Relaxed structures from a DFT study of H2 adsorbed on Ir(111) precovered with 6.8 I per nm²

They can include metastable forms and reference structures, such as a clean host or a free molecule. Learned potentials proposed many of the starting structures, and made any amorphous part.

A slab (H2I7Ir96), relaxed in rev-vdW-DF2 with the first 64 atoms held:
105
Lattice="10.9144 0 0 -5.4572 9.4522 0 0 0 30" pbc="T T F"
Ir 1.364 0.788 6
Ir 4.093 0.788 6
Ir 6.822 0.788 6
Ir 9.55 0.788 6
Ir 0 3.151 6
Ir 2.729 3.151 6
Ir 5.457 3.151 6
Ir 8.186 3.151 6
Ir -1.364 5.514 6
Ir 1.364 5.514 6
Ir 4.093 5.514 6
Ir 6.822 5.514 6
Ir -2.729 7.877 6
Ir 0 7.877 6
Ir 2.729 7.877 6
Ir 5.457 7.877 6
Ir 0 0 8.228
Ir 2.729 0 8.228
Ir 5.457 0 8.228
Ir 8.186 0 8.228
Ir -1.364 2.363 8.228
Ir 1.364 2.363 8.228
Ir 4.093 2.363 8.228
Ir 6.822 2.363 8.228
Ir -2.729 4.726 8.228
Ir 0 4.726 8.228
Ir 2.729 4.726 8.228
Ir 5.457 4.726 8.228
Ir -4.093 7.089 8.228
Ir -1.364 7.089 8.228
Ir 1.364 7.089 8.228
Ir 4.093 7.089 8.228
Ir 0 1.575 10.456
Ir 2.729 1.575 10.456
Ir 5.457 1.575 10.456
Ir 8.186 1.575 10.456
Ir -1.364 3.938 10.456
Ir 1.364 3.938 10.456
Ir 4.093 3.938 10.456
Ir 6.822 3.938 10.456
Ir -2.729 6.301 10.456
Ir 0 6.301 10.456
Ir 2.729 6.301 10.456
Ir 5.457 6.301 10.456
Ir -4.093 8.665 10.456
Ir -1.364 8.665 10.456
Ir 1.364 8.665 10.456
Ir 4.093 8.665 10.456
Ir 1.364 0.788 12.684
Ir 4.093 0.788 12.684
Ir 6.822 0.788 12.684
Ir 9.55 0.788 12.684
Ir 0 3.151 12.684
Ir 2.729 3.151 12.684
Ir 5.457 3.151 12.684
Ir 8.186 3.151 12.684
Ir -1.364 5.514 12.684
Ir 1.364 5.514 12.684
Ir 4.093 5.514 12.684
Ir 6.822 5.514 12.684
Ir -2.729 7.877 12.684
Ir 0 7.877 12.684
Ir 2.729 7.877 12.684
Ir 5.457 7.877 12.684
Ir 5.464 0.008 14.934
Ir 10.912 0 14.892
Ir 6.834 2.341 14.912
Ir 1.363 2.362 14.878
Ir 4.097 2.352 14.895
Ir 9.548 2.352 14.928
Ir 0.009 4.729 14.896
Ir 2.728 4.732 14.929
Ir 5.453 4.737 14.902
Ir 8.18 4.709 14.9
Ir -4.075 7.084 14.898
Ir -1.351 7.106 14.911
Ir 1.362 7.085 14.939
Ir 4.075 7.087 14.912
Ir -2.721 9.45 14.928
Ir 2.748 9.444 14.932
Ir 0.004 1.573 17.076
Ir 2.732 1.565 17.075
Ir 5.459 1.559 17.081
Ir -1.37 3.904 17.068
Ir 1.372 3.929 17.071
Ir 6.84 3.943 17.076
Ir 4.081 3.955 17.064
Ir -2.737 6.298 17.066
Ir 0.012 6.3 17.087
Ir 5.475 6.27 17.075
Ir -4.066 8.659 17.057
Ir 4.106 8.661 17.123
Ir 8.207 1.583 17.181
Ir 2.715 6.257 17.197
Ir -1.368 8.679 17.195
Ir 1.334 8.655 17.175
H 2.679 8.579 18.226
H 0.981 8.657 18.729
I 1.371 2.352 19.329
I 5.405 3.237 19.288
I -1.419 5.422 19.287
I 5.617 7.841 19.303
I 8.441 1.52 19.88
I 2.548 6.08 19.888
I -1.43 8.923 19.891

A slab (H2I7Ir96), relaxed in rev-vdW-DF2 with the first 64 atoms held:
105
Lattice="10.9144 0 0 -5.4572 9.4522 0 0 0 30" pbc="T T F"
Ir 1.364 0.788 6
Ir 4.093 0.788 6
Ir 6.822 0.788 6
Ir 9.55 0.788 6
Ir 0 3.151 6
Ir 2.729 3.151 6
Ir 5.457 3.151 6
Ir 8.186 3.151 6
Ir -1.364 5.514 6
Ir 1.364 5.514 6
Ir 4.093 5.514 6
Ir 6.822 5.514 6
Ir -2.729 7.877 6
Ir 0 7.877 6
Ir 2.729 7.877 6
Ir 5.457 7.877 6
Ir 0 0 8.228
Ir 2.729 0 8.228
Ir 5.457 0 8.228
Ir 8.186 0 8.228
Ir -1.364 2.363 8.228
Ir 1.364 2.363 8.228
Ir 4.093 2.363 8.228
Ir 6.822 2.363 8.228
Ir -2.729 4.726 8.228
Ir 0 4.726 8.228
Ir 2.729 4.726 8.228
Ir 5.457 4.726 8.228
Ir -4.093 7.089 8.228
Ir -1.364 7.089 8.228
Ir 1.364 7.089 8.228
Ir 4.093 7.089 8.228
Ir 0 1.575 10.456
Ir 2.729 1.575 10.456
Ir 5.457 1.575 10.456
Ir 8.186 1.575 10.456
Ir -1.364 3.938 10.456
Ir 1.364 3.938 10.456
Ir 4.093 3.938 10.456
Ir 6.822 3.938 10.456
Ir -2.729 6.301 10.456
Ir 0 6.301 10.456
Ir 2.729 6.301 10.456
Ir 5.457 6.301 10.456
Ir -4.093 8.665 10.456
Ir -1.364 8.665 10.456
Ir 1.364 8.665 10.456
Ir 4.093 8.665 10.456
Ir 1.364 0.788 12.684
Ir 4.093 0.788 12.684
Ir 6.822 0.788 12.684
Ir 9.55 0.788 12.684
Ir 0 3.151 12.684
Ir 2.729 3.151 12.684
Ir 5.457 3.151 12.684
Ir 8.186 3.151 12.684
Ir -1.364 5.514 12.684
Ir 1.364 5.514 12.684
Ir 4.093 5.514 12.684
Ir 6.822 5.514 12.684
Ir -2.729 7.877 12.684
Ir 0 7.877 12.684
Ir 2.729 7.877 12.684
Ir 5.457 7.877 12.684
Ir 0.006 0.001 14.895
Ir 1.372 2.368 14.881
Ir 4.106 2.353 14.94
Ir 6.82 2.364 14.893
Ir 9.548 2.362 14.915
Ir -2.722 4.726 14.88
Ir 0.011 4.725 14.91
Ir 2.738 4.713 14.928
Ir 5.459 4.725 14.929
Ir -4.078 7.083 14.898
Ir -1.355 7.093 14.943
Ir 1.362 7.098 14.908
Ir 4.083 7.068 14.905
Ir -2.728 9.444 14.932
Ir -0.009 9.447 14.911
Ir 2.741 9.444 14.902
Ir -0.009 1.562 17.083
Ir 2.741 1.564 17.091
Ir 5.448 1.582 17.085
Ir 8.225 1.577 17.074
Ir -1.35 3.924 17.081
Ir 1.376 3.909 17.075
Ir 6.831 3.938 17.082
Ir -2.711 6.292 17.082
Ir 0.017 6.312 17.102
Ir 2.733 6.295 17.102
Ir 5.451 6.27 17.074
Ir -4.071 8.658 17.074
Ir 1.376 8.654 17.069
Ir 4.083 8.665 17.069
Ir 4.121 3.927 17.199
Ir -1.375 8.661 17.198
I 6.932 0.873 19.306
I 1.254 2.269 19.333
I -2.625 4.717 19.346
I 5.39 7.876 19.313
I 1.372 6.285 19.457
I 4.392 3.938 19.87
I -1.636 8.647 19.871
H 6.345 5.912 22.337
H 6.866 6.379 22.612

A slab (H2I7Ir96), relaxed in rev-vdW-DF2 with the first 64 atoms held:
105
Lattice="10.9144 0 0 -5.4572 9.4522 0 0 0 30" pbc="T T F"
Ir 1.364 0.788 6
Ir 4.093 0.788 6
Ir 6.822 0.788 6
Ir 9.55 0.788 6
Ir 0 3.151 6
Ir 2.729 3.151 6
Ir 5.457 3.151 6
Ir 8.186 3.151 6
Ir -1.364 5.514 6
Ir 1.364 5.514 6
Ir 4.093 5.514 6
Ir 6.822 5.514 6
Ir -2.729 7.877 6
Ir 0 7.877 6
Ir 2.729 7.877 6
Ir 5.457 7.877 6
Ir 0 0 8.228
Ir 2.729 0 8.228
Ir 5.457 0 8.228
Ir 8.186 0 8.228
Ir -1.364 2.363 8.228
Ir 1.364 2.363 8.228
Ir 4.093 2.363 8.228
Ir 6.822 2.363 8.228
Ir -2.729 4.726 8.228
Ir 0 4.726 8.228
Ir 2.729 4.726 8.228
Ir 5.457 4.726 8.228
Ir -4.093 7.089 8.228
Ir -1.364 7.089 8.228
Ir 1.364 7.089 8.228
Ir 4.093 7.089 8.228
Ir 0 1.575 10.456
Ir 2.729 1.575 10.456
Ir 5.457 1.575 10.456
Ir 8.186 1.575 10.456
Ir -1.364 3.938 10.456
Ir 1.364 3.938 10.456
Ir 4.093 3.938 10.456
Ir 6.822 3.938 10.456
Ir -2.729 6.301 10.456
Ir 0 6.301 10.456
Ir 2.729 6.301 10.456
Ir 5.457 6.301 10.456
Ir -4.093 8.665 10.456
Ir -1.364 8.665 10.456
Ir 1.364 8.665 10.456
Ir 4.093 8.665 10.456
Ir 1.364 0.788 12.684
Ir 4.093 0.788 12.684
Ir 6.822 0.788 12.684
Ir 9.55 0.788 12.684
Ir 0 3.151 12.684
Ir 2.729 3.151 12.684
Ir 5.457 3.151 12.684
Ir 8.186 3.151 12.684
Ir -1.364 5.514 12.684
Ir 1.364 5.514 12.684
Ir 4.093 5.514 12.684
Ir 6.822 5.514 12.684
Ir -2.729 7.877 12.684
Ir 0 7.877 12.684
Ir 2.729 7.877 12.684
Ir 5.457 7.877 12.684
Ir 0.006 0.001 14.895
Ir 1.371 2.368 14.881
Ir 4.105 2.353 14.94
Ir 6.82 2.364 14.893
Ir 9.548 2.361 14.915
Ir -2.722 4.725 14.88
Ir 0.011 4.725 14.91
Ir 2.738 4.713 14.928
Ir 5.459 4.724 14.929
Ir -4.078 7.083 14.898
Ir -1.355 7.093 14.944
Ir 1.362 7.098 14.908
Ir 4.082 7.068 14.905
Ir -2.728 9.444 14.933
Ir -0.009 9.447 14.911
Ir 2.741 9.444 14.902
Ir -0.009 1.562 17.083
Ir 2.741 1.564 17.091
Ir 5.448 1.582 17.085
Ir 8.225 1.577 17.074
Ir -1.351 3.924 17.08
Ir 1.375 3.909 17.075
Ir 6.831 3.938 17.082
Ir -2.711 6.292 17.082
Ir 0.016 6.312 17.102
Ir 2.733 6.295 17.102
Ir 5.451 6.27 17.074
Ir -4.071 8.658 17.074
Ir 1.376 8.653 17.069
Ir 4.083 8.665 17.068
Ir 4.121 3.927 17.198
Ir -1.375 8.661 17.198
I 6.933 0.872 19.306
I 1.253 2.269 19.333
I -2.63 4.718 19.348
I 5.395 7.875 19.313
I 1.367 6.286 19.455
I 4.392 3.935 19.869
I -1.635 8.649 19.87
H 3.66 6.409 22.303
H 3.5 6.914 22.837

A slab (H2I7Ir96), relaxed in rev-vdW-DF2 with the first 64 atoms held:
105
Lattice="10.9144 0 0 -5.4572 9.4522 0 0 0 30" pbc="T T F"
Ir 1.364 0.788 6
Ir 4.093 0.788 6
Ir 6.822 0.788 6
Ir 9.55 0.788 6
Ir 0 3.151 6
Ir 2.729 3.151 6
Ir 5.457 3.151 6
Ir 8.186 3.151 6
Ir -1.364 5.514 6
Ir 1.364 5.514 6
Ir 4.093 5.514 6
Ir 6.822 5.514 6
Ir -2.729 7.877 6
Ir 0 7.877 6
Ir 2.729 7.877 6
Ir 5.457 7.877 6
Ir 0 0 8.228
Ir 2.729 0 8.228
Ir 5.457 0 8.228
Ir 8.186 0 8.228
Ir -1.364 2.363 8.228
Ir 1.364 2.363 8.228
Ir 4.093 2.363 8.228
Ir 6.822 2.363 8.228
Ir -2.729 4.726 8.228
Ir 0 4.726 8.228
Ir 2.729 4.726 8.228
Ir 5.457 4.726 8.228
Ir -4.093 7.089 8.228
Ir -1.364 7.089 8.228
Ir 1.364 7.089 8.228
Ir 4.093 7.089 8.228
Ir 0 1.575 10.456
Ir 2.729 1.575 10.456
Ir 5.457 1.575 10.456
Ir 8.186 1.575 10.456
Ir -1.364 3.938 10.456
Ir 1.364 3.938 10.456
Ir 4.093 3.938 10.456
Ir 6.822 3.938 10.456
Ir -2.729 6.301 10.456
Ir 0 6.301 10.456
Ir 2.729 6.301 10.456
Ir 5.457 6.301 10.456
Ir -4.093 8.665 10.456
Ir -1.364 8.665 10.456
Ir 1.364 8.665 10.456
Ir 4.093 8.665 10.456
Ir 1.364 0.788 12.684
Ir 4.093 0.788 12.684
Ir 6.822 0.788 12.684
Ir 9.55 0.788 12.684
Ir 0 3.151 12.684
Ir 2.729 3.151 12.684
Ir 5.457 3.151 12.684
Ir 8.186 3.151 12.684
Ir -1.364 5.514 12.684
Ir 1.364 5.514 12.684
Ir 4.093 5.514 12.684
Ir 6.822 5.514 12.684
Ir -2.729 7.877 12.684
Ir 0 7.877 12.684
Ir 2.729 7.877 12.684
Ir 5.457 7.877 12.684
Ir 8.192 0.001 14.896
Ir -1.357 2.368 14.881
Ir 1.377 2.353 14.94
Ir 4.091 2.364 14.894
Ir 6.819 2.361 14.916
Ir -2.717 4.725 14.91
Ir 0.01 4.713 14.928
Ir 2.73 4.725 14.929
Ir 5.464 4.725 14.88
Ir -4.084 7.093 14.944
Ir -1.366 7.098 14.908
Ir 1.354 7.069 14.905
Ir 4.108 7.083 14.898
Ir -2.738 9.447 14.911
Ir 0.013 9.444 14.902
Ir 5.458 9.444 14.932
Ir 0.013 1.564 17.09
Ir 2.719 1.582 17.084
Ir 5.497 1.577 17.075
Ir 8.177 1.562 17.084
Ir -1.353 3.909 17.074
Ir 4.103 3.938 17.082
Ir 6.836 3.924 17.081
Ir -2.712 6.312 17.102
Ir 0.004 6.296 17.102
Ir 2.723 6.27 17.074
Ir 5.475 6.292 17.082
Ir -1.353 8.653 17.069
Ir 1.355 8.665 17.069
Ir 4.114 8.658 17.074
Ir 1.393 3.927 17.199
Ir -4.104 8.66 17.198
I 4.194 0.874 19.303
I 9.45 2.271 19.329
I 5.558 4.717 19.349
I 2.664 7.871 19.314
I -1.357 6.286 19.457
I 1.665 3.94 19.869
I -4.366 8.647 19.87
H 6.876 1.25 21.548
H 6.872 1.257 22.299

A slab (H2I7Ir96), relaxed in rev-vdW-DF2 with the first 64 atoms held:
105
Lattice="10.9144 0 0 -5.4572 9.4522 0 0 0 30" pbc="T T F"
Ir 1.364 0.788 6
Ir 4.093 0.788 6
Ir 6.822 0.788 6
Ir 9.55 0.788 6
Ir 0 3.151 6
Ir 2.729 3.151 6
Ir 5.457 3.151 6
Ir 8.186 3.151 6
Ir -1.364 5.514 6
Ir 1.364 5.514 6
Ir 4.093 5.514 6
Ir 6.822 5.514 6
Ir -2.729 7.877 6
Ir 0 7.877 6
Ir 2.729 7.877 6
Ir 5.457 7.877 6
Ir 0 0 8.228
Ir 2.729 0 8.228
Ir 5.457 0 8.228
Ir 8.186 0 8.228
Ir -1.364 2.363 8.228
Ir 1.364 2.363 8.228
Ir 4.093 2.363 8.228
Ir 6.822 2.363 8.228
Ir -2.729 4.726 8.228
Ir 0 4.726 8.228
Ir 2.729 4.726 8.228
Ir 5.457 4.726 8.228
Ir -4.093 7.089 8.228
Ir -1.364 7.089 8.228
Ir 1.364 7.089 8.228
Ir 4.093 7.089 8.228
Ir 0 1.575 10.456
Ir 2.729 1.575 10.456
Ir 5.457 1.575 10.456
Ir 8.186 1.575 10.456
Ir -1.364 3.938 10.456
Ir 1.364 3.938 10.456
Ir 4.093 3.938 10.456
Ir 6.822 3.938 10.456
Ir -2.729 6.301 10.456
Ir 0 6.301 10.456
Ir 2.729 6.301 10.456
Ir 5.457 6.301 10.456
Ir -4.093 8.665 10.456
Ir -1.364 8.665 10.456
Ir 1.364 8.665 10.456
Ir 4.093 8.665 10.456
Ir 1.364 0.788 12.684
Ir 4.093 0.788 12.684
Ir 6.822 0.788 12.684
Ir 9.55 0.788 12.684
Ir 0 3.151 12.684
Ir 2.729 3.151 12.684
Ir 5.457 3.151 12.684
Ir 8.186 3.151 12.684
Ir -1.364 5.514 12.684
Ir 1.364 5.514 12.684
Ir 4.093 5.514 12.684
Ir 6.822 5.514 12.684
Ir -2.729 7.877 12.684
Ir 0 7.877 12.684
Ir 2.729 7.877 12.684
Ir 5.457 7.877 12.684
Ir 2.736 0.005 14.881
Ir 8.184 0.001 14.894
Ir -1.357 2.362 14.88
Ir 1.375 2.362 14.91
Ir 4.103 2.35 14.928
Ir 6.823 2.362 14.929
Ir -2.714 4.72 14.898
Ir 0.009 4.73 14.943
Ir 2.727 4.735 14.908
Ir 5.447 4.705 14.905
Ir -4.087 7.09 14.896
Ir -1.364 7.081 14.932
Ir 1.355 7.084 14.911
Ir 4.106 7.081 14.902
Ir 0.013 9.442 14.94
Ir 5.455 9.451 14.916
Ir 2.74 1.546 17.074
Ir 0.014 1.561 17.081
Ir 8.196 1.575 17.083
Ir -1.347 3.929 17.082
Ir 1.381 3.949 17.102
Ir 4.097 3.933 17.102
Ir 6.816 3.907 17.074
Ir -2.707 6.295 17.074
Ir 2.74 6.29 17.069
Ir 5.448 6.303 17.069
Ir -4.102 8.652 17.084
Ir -1.351 8.653 17.09
Ir 1.355 8.671 17.084
Ir 4.132 8.666 17.075
Ir 5.486 1.564 17.199
Ir -0.011 6.297 17.198
I -1.264 2.355 19.349
I 6.756 5.51 19.315
I 2.83 7.963 19.303
I -2.828 9.36 19.33
I 2.736 3.924 19.458
I 5.758 1.578 19.869
I -0.272 6.284 19.87
H 5.515 8.476 21.556
H 5.43 8.469 22.303

A slab (H2I7Ir96), relaxed in rev-vdW-DF2 with the first 64 atoms held:
105
Lattice="10.9144 0 0 -5.4572 9.4522 0 0 0 27.5" pbc="T T F"
Ir 1.364 0.788 6
Ir 4.093 0.788 6
Ir 6.822 0.788 6
Ir 9.55 0.788 6
Ir 0 3.151 6
Ir 2.729 3.151 6
Ir 5.457 3.151 6
Ir 8.186 3.151 6
Ir -1.364 5.514 6
Ir 1.364 5.514 6
Ir 4.093 5.514 6
Ir 6.822 5.514 6
Ir -2.729 7.877 6
Ir 0 7.877 6
Ir 2.729 7.877 6
Ir 5.457 7.877 6
Ir 0 0 8.228
Ir 2.729 0 8.228
Ir 5.457 0 8.228
Ir 8.186 0 8.228
Ir -1.364 2.363 8.228
Ir 1.364 2.363 8.228
Ir 4.093 2.363 8.228
Ir 6.822 2.363 8.228
Ir -2.729 4.726 8.228
Ir 0 4.726 8.228
Ir 2.729 4.726 8.228
Ir 5.457 4.726 8.228
Ir -4.093 7.089 8.228
Ir -1.364 7.089 8.228
Ir 1.364 7.089 8.228
Ir 4.093 7.089 8.228
Ir 0 1.575 10.456
Ir 2.729 1.575 10.456
Ir 5.457 1.575 10.456
Ir 8.186 1.575 10.456
Ir -1.364 3.938 10.456
Ir 1.364 3.938 10.456
Ir 4.093 3.938 10.456
Ir 6.822 3.938 10.456
Ir -2.729 6.301 10.456
Ir 0 6.301 10.456
Ir 2.729 6.301 10.456
Ir 5.457 6.301 10.456
Ir -4.093 8.665 10.456
Ir -1.364 8.665 10.456
Ir 1.364 8.665 10.456
Ir 4.093 8.665 10.456
Ir 1.364 0.788 12.684
Ir 4.093 0.788 12.684
Ir 6.822 0.788 12.684
Ir 9.55 0.788 12.684
Ir 0 3.151 12.684
Ir 2.729 3.151 12.684
Ir 5.457 3.151 12.684
Ir 8.186 3.151 12.684
Ir -1.364 5.514 12.684
Ir 1.364 5.514 12.684
Ir 4.093 5.514 12.684
Ir 6.822 5.514 12.684
Ir -2.729 7.877 12.684
Ir 0 7.877 12.684
Ir 2.729 7.877 12.684
Ir 5.457 7.877 12.684
Ir -0.003 0.011 14.906
Ir 5.472 -0.001 14.886
Ir 6.824 2.346 14.934
Ir 1.382 2.355 14.91
Ir 4.104 2.369 14.896
Ir 9.547 2.366 14.932
Ir 0.014 4.714 14.896
Ir 5.454 4.741 14.906
Ir 8.183 4.707 14.902
Ir -4.088 7.082 14.901
Ir -1.356 7.093 14.899
Ir 1.365 7.069 14.935
Ir 4.082 7.084 14.92
Ir -2.736 9.445 14.893
Ir 2.747 9.45 14.936
Ir 2.731 4.724 14.953
Ir 5.495 1.542 17.07
Ir 0.017 1.575 17.104
Ir 2.739 1.564 17.064
Ir -1.387 3.924 17.066
Ir 1.388 3.917 17.099
Ir 4.11 3.944 17.101
Ir 6.831 3.93 17.094
Ir -2.743 6.311 17.061
Ir 0.022 6.309 17.093
Ir 5.469 6.29 17.072
Ir -1.349 8.628 17.062
Ir 1.381 8.645 17.078
Ir -4.068 8.671 17.066
Ir 4.075 8.679 17.092
Ir 8.193 1.559 17.23
Ir 2.717 6.285 17.229
I 4.059 0.629 19.317
I -1.498 5.671 19.341
I 5.552 8.092 19.33
H 0.958 8.34 19.343
I 5.523 4.103 19.433
I 0.805 2.705 19.455
H 1.304 8.918 19.722
I 8.238 1.581 19.906
I 2.569 6.103 19.906

A slab (H2I7Ir96), relaxed in rev-vdW-DF2 with the first 64 atoms held:
105
Lattice="10.9144 0 0 -5.4572 9.4522 0 0 0 27.5" pbc="T T F"
Ir 1.364 0.788 6
Ir 4.093 0.788 6
Ir 6.822 0.788 6
Ir 9.55 0.788 6
Ir 0 3.151 6
Ir 2.729 3.151 6
Ir 5.457 3.151 6
Ir 8.186 3.151 6
Ir -1.364 5.514 6
Ir 1.364 5.514 6
Ir 4.093 5.514 6
Ir 6.822 5.514 6
Ir -2.729 7.877 6
Ir 0 7.877 6
Ir 2.729 7.877 6
Ir 5.457 7.877 6
Ir 0 0 8.228
Ir 2.729 0 8.228
Ir 5.457 0 8.228
Ir 8.186 0 8.228
Ir -1.364 2.363 8.228
Ir 1.364 2.363 8.228
Ir 4.093 2.363 8.228
Ir 6.822 2.363 8.228
Ir -2.729 4.726 8.228
Ir 0 4.726 8.228
Ir 2.729 4.726 8.228
Ir 5.457 4.726 8.228
Ir -4.093 7.089 8.228
Ir -1.364 7.089 8.228
Ir 1.364 7.089 8.228
Ir 4.093 7.089 8.228
Ir 0 1.575 10.456
Ir 2.729 1.575 10.456
Ir 5.457 1.575 10.456
Ir 8.186 1.575 10.456
Ir -1.364 3.938 10.456
Ir 1.364 3.938 10.456
Ir 4.093 3.938 10.456
Ir 6.822 3.938 10.456
Ir -2.729 6.301 10.456
Ir 0 6.301 10.456
Ir 2.729 6.301 10.456
Ir 5.457 6.301 10.456
Ir -4.093 8.665 10.456
Ir -1.364 8.665 10.456
Ir 1.364 8.665 10.456
Ir 4.093 8.665 10.456
Ir 1.364 0.788 12.684
Ir 4.093 0.788 12.684
Ir 6.822 0.788 12.684
Ir 9.55 0.788 12.684
Ir 0 3.151 12.684
Ir 2.729 3.151 12.684
Ir 5.457 3.151 12.684
Ir 8.186 3.151 12.684
Ir -1.364 5.514 12.684
Ir 1.364 5.514 12.684
Ir 4.093 5.514 12.684
Ir 6.822 5.514 12.684
Ir -2.729 7.877 12.684
Ir 0 7.877 12.684
Ir 2.729 7.877 12.684
Ir 5.457 7.877 12.684
Ir 0.006 0.005 14.923
Ir 8.191 0.003 14.878
Ir -1.355 2.356 14.926
Ir 1.373 2.355 14.929
Ir 4.1 2.358 14.878
Ir 6.828 2.36 14.919
Ir 0 4.712 14.889
Ir 2.743 4.725 14.889
Ir 5.465 4.732 14.928
Ir 8.184 4.722 14.877
Ir -1.363 7.086 14.93
Ir 1.363 7.098 14.892
Ir 4.1 7.089 14.926
Ir 6.82 7.084 14.925
Ir -2.718 9.443 14.927
Ir -0.005 9.451 14.921
Ir 2.733 1.55 17.096
Ir 5.464 1.57 17.077
Ir 8.195 1.57 17.081
Ir -1.35 3.927 17.071
Ir 1.374 3.914 17.058
Ir 4.103 3.94 17.069
Ir 6.831 3.936 17.086
Ir -2.734 6.31 17.087
Ir -0.008 6.305 17.058
Ir 2.753 6.308 17.064
Ir -4.086 8.66 17.079
Ir 1.365 8.658 17.07
Ir 4.122 8.666 17.086
Ir 0.031 1.574 17.204
Ir 5.448 6.312 17.203
Ir -1.361 8.637 17.207
I 8.101 0.02 19.301
I 4.15 2.423 19.304
I -2.684 4.648 19.305
I 1.37 5.508 19.277
I 0.131 1.919 19.86
I 5.094 6.235 19.858
I -1.096 8.37 19.865
H -4.42 8.779 20.01
H -3.706 8.552 20.098
